Relaxed structures: Pa-3 SrN2O6(110) on Fd-3m Ge(110)

1 cell of SrN2O6(110) on 4 of Ge(110), with [001] along [1-10]; the film is strained by +4.1% and +4.1% in the plane and −3.5% along its normal. The learned potential PET-MAD placed the film on the substrate, for up to three pairs of terminations. DFT then relaxed up to 6 Å on each side of the interface, with the rest of the substrate held and the rest of the film rigid, and the same atoms of each slab alone.

The interface (Ge88H8N28O84Sr14), relaxed in r2SCAN+rVV10:
222
Lattice="8.0016 0 0 0 11.316 0 0 0 56" pbc="T T F"
H 0.011 1.942 7.086
H 4.012 1.942 7.086
H 2.002 5.136 7.083
H 6.002 5.136 7.083
H 0.011 7.6 7.086
H 4.012 7.6 7.086
H 2.002 10.794 7.083
H 6.002 10.794 7.083
Ge 0.004 2.852 8.328
Ge 4.005 2.852 8.328
Ge 2.004 4.229 8.328
Ge 6.005 4.229 8.328
Ge 0.004 8.509 8.328
Ge 4.005 8.509 8.328
Ge 2.004 9.887 8.328
Ge 6.005 9.887 8.328
Ge 2.004 0.001 10.3
Ge 6.005 0.001 10.3
Ge 0.004 1.418 10.299
Ge 4.005 1.418 10.299
Ge 2.004 5.659 10.3
Ge 6.005 5.659 10.3
Ge 0.004 7.076 10.299
Ge 4.005 7.076 10.299
Ge 0.002 2.829 12.302
Ge 4.003 2.829 12.302
Ge 2.003 4.246 12.302
Ge 6.004 4.246 12.302
Ge 0.002 8.487 12.302
Ge 4.003 8.487 12.302
Ge 2.003 9.904 12.302
Ge 6.004 9.904 12.302
Ge 2 0 14.303
Ge 6.001 0 14.303
Ge 0 1.414 14.303
Ge 4.001 1.414 14.303
Ge 2 5.658 14.303
Ge 6.001 5.658 14.303
Ge 0 7.073 14.303
Ge 4.001 7.073 14.303
Ge 0 2.829 16.303
Ge 4.001 2.829 16.303
Ge 2 4.244 16.303
Ge 6.001 4.244 16.303
Ge 0 8.487 16.303
Ge 4.001 8.487 16.303
Ge 2 9.902 16.303
Ge 6.001 9.902 16.303
Ge 2 0 18.303
Ge 6.001 0 18.303
Ge 0 1.414 18.303
Ge 4.001 1.414 18.303
Ge 2 5.658 18.303
Ge 6.001 5.658 18.303
Ge 0 7.073 18.303
Ge 4.001 7.073 18.303
Ge 0 2.829 20.304
Ge 4.001 2.829 20.304
Ge 2 4.244 20.304
Ge 6.001 4.244 20.304
Ge 0 8.487 20.304
Ge 4.001 8.487 20.304
Ge 2 9.902 20.304
Ge 6.001 9.902 20.304
Ge 2 0 22.304
Ge 6.001 0 22.304
Ge 0 1.414 22.304
Ge 4.001 1.414 22.304
Ge 2 5.658 22.304
Ge 6.001 5.658 22.304
Ge 0 7.073 22.304
Ge 4.001 7.073 22.304
Ge 0.005 2.812 24.321
Ge 3.994 2.817 24.344
Ge 1.998 4.247 24.324
Ge 6.017 4.243 24.277
Ge 4.006 8.445 24.34
Ge 0.028 8.504 24.302
Ge 2.028 9.89 24.271
Ge 5.998 9.886 24.302
Ge 6.134 5.719 26.22
Ge 4.016 1.335 26.348
Ge 7.969 1.412 26.334
Ge 6.016 11.231 26.331
Ge 1.946 11.29 26.293
Ge 1.97 5.634 26.376
Ge 4.04 6.999 26.373
Ge 0.089 7.227 26.388
Ge 1.73 9.548 28.006
Ge 4.152 3.057 28.125
Ge 6.33 4.261 28.126
Ge 4.051 8.758 28.137
Ge 1.824 3.924 28.195
Ge 6.089 10.115 28.516
Ge 7.909 2.396 28.601
Ge 7.788 8.25 28.71
O 6.266 5.293 29.504
O 1.54 5.2 29.782
O 4.679 2.279 29.884
O 4.176 7.657 29.974
N 4.909 3.327 30.714
N 1.435 4.666 30.949
N 3.543 8.046 31.026
O 2.54 8.741 30.967
Sr 6.225 0.547 31.249
O 2.061 3.634 31.213
Sr 6.342 6.498 31.356
O 5.79 3.066 31.505
O 0.699 5.216 31.785
O 6.484 9.232 31.779
O 4.019 7.672 32.129
N 7.653 9.214 32.24
O 0.318 10.269 32.3
O 4.019 10.717 32.44
O 3.897 1.558 32.564
O 0.151 8.123 32.608
O 0.137 1.893 32.73
O 4.273 4.905 32.823
N 3.469 0.435 32.9
O 2.511 0.338 33.696
O 6.614 0.804 33.839
N 7.652 1.526 33.819
Sr 2.296 3.295 33.829
O 5.995 5.745 33.842
Sr 2.391 8.977 33.811
N 4.889 5.13 33.873
O 2.122 6.263 34.103
N 1.076 6.152 34.776
O 0.179 1.866 34.898
O 4.441 4.751 34.979
O 0.608 5.01 35.028
O 4.53 7.868 35.096
O 4.702 10.032 35.123
O 0.487 7.17 35.2
O 0.464 10.247 35.341
O 4.24 1.963 35.395
N 5.111 8.902 35.489
O 6.122 8.82 36.238
O 2.442 2.616 36.439
N 1.013 10.012 36.439
Sr 6.315 0.43 36.457
N 3.631 2.185 36.471
Sr 6.316 6.087 36.455
O 2.199 9.581 36.477
O 6.517 3.365 36.685
N 7.531 3.273 37.423
O 0.404 10.23 37.516
O 4.189 1.989 37.578
O 4.12 5.052 37.714
O 7.97 2.162 37.772
O 0.13 4.29 37.823
O 3.97 7.183 37.753
O 0.181 7.362 37.95
O 4.396 10.445 38.009
N 3.524 6.075 38.112
O 2.51 5.993 38.856
Sr 2.318 3.263 39.08
O 6.445 6.726 39.097
N 7.627 7.167 39.058
Sr 2.317 8.914 39.077
N 5.002 10.664 39.088
O 6.191 11.091 39.058
O 2.119 0.533 39.302
N 1.108 0.443 40.047
O 0.235 7.388 40.135
O 4.447 10.47 40.195
O 4.514 2.22 40.331
O 4.664 4.352 40.367
O 0.667 10.649 40.399
O 0.509 1.461 40.451
O 0.46 4.546 40.572
O 4.24 7.621 40.638
N 5.111 3.244 40.731
O 6.122 3.162 41.48
Sr 6.316 0.428 41.697
O 2.199 3.923 41.72
N 1.013 4.354 41.682
Sr 6.315 6.088 41.7
N 3.631 7.843 41.714
O 2.442 8.274 41.682
O 6.517 9.023 41.927
N 7.531 8.931 42.666
O 0.404 4.572 42.759
O 4.189 7.647 42.82
O 3.955 1.467 42.987
O 0.152 9.961 43.019
O 0.267 1.767 43.149
O 7.923 7.8 43.054
O 4.135 10.626 43.113
O 4.418 4.67 43.325
N 3.538 0.37 43.418
O 2.523 0.324 44.152
N 7.701 1.568 44.24
O 6.618 0.934 44.267
O 6.03 5.738 44.291
Sr 2.373 3.216 44.377
N 4.943 5.098 44.367
Sr 2.274 8.974 44.439
O 2.111 6.241 44.607
O 0.198 1.993 45.306
N 1.156 6.143 45.383
O 4.421 4.898 45.48
O 0.703 5.022 45.71
O 4.276 1.905 45.786
O 0.61 7.177 45.846
O 0.317 10.339 45.829
O 4.471 7.917 45.917
O 4.846 10.056 46.029
N 5.111 8.896 46.393
Sr 6.429 6.095 46.782
Sr 6.432 0.742 46.89
N 3.669 2.031 46.901
O 2.601 2.654 46.93
O 2.063 9.703 46.94
N 0.974 10.301 46.918
O 6.367 3.532 47.091
O 6.02 8.677 47.234
O 4.164 1.524 47.917
O 0.523 10.879 47.92
N 6.954 3.54 48.238
O 7.276 2.479 48.753
O 7.166 4.652 48.778
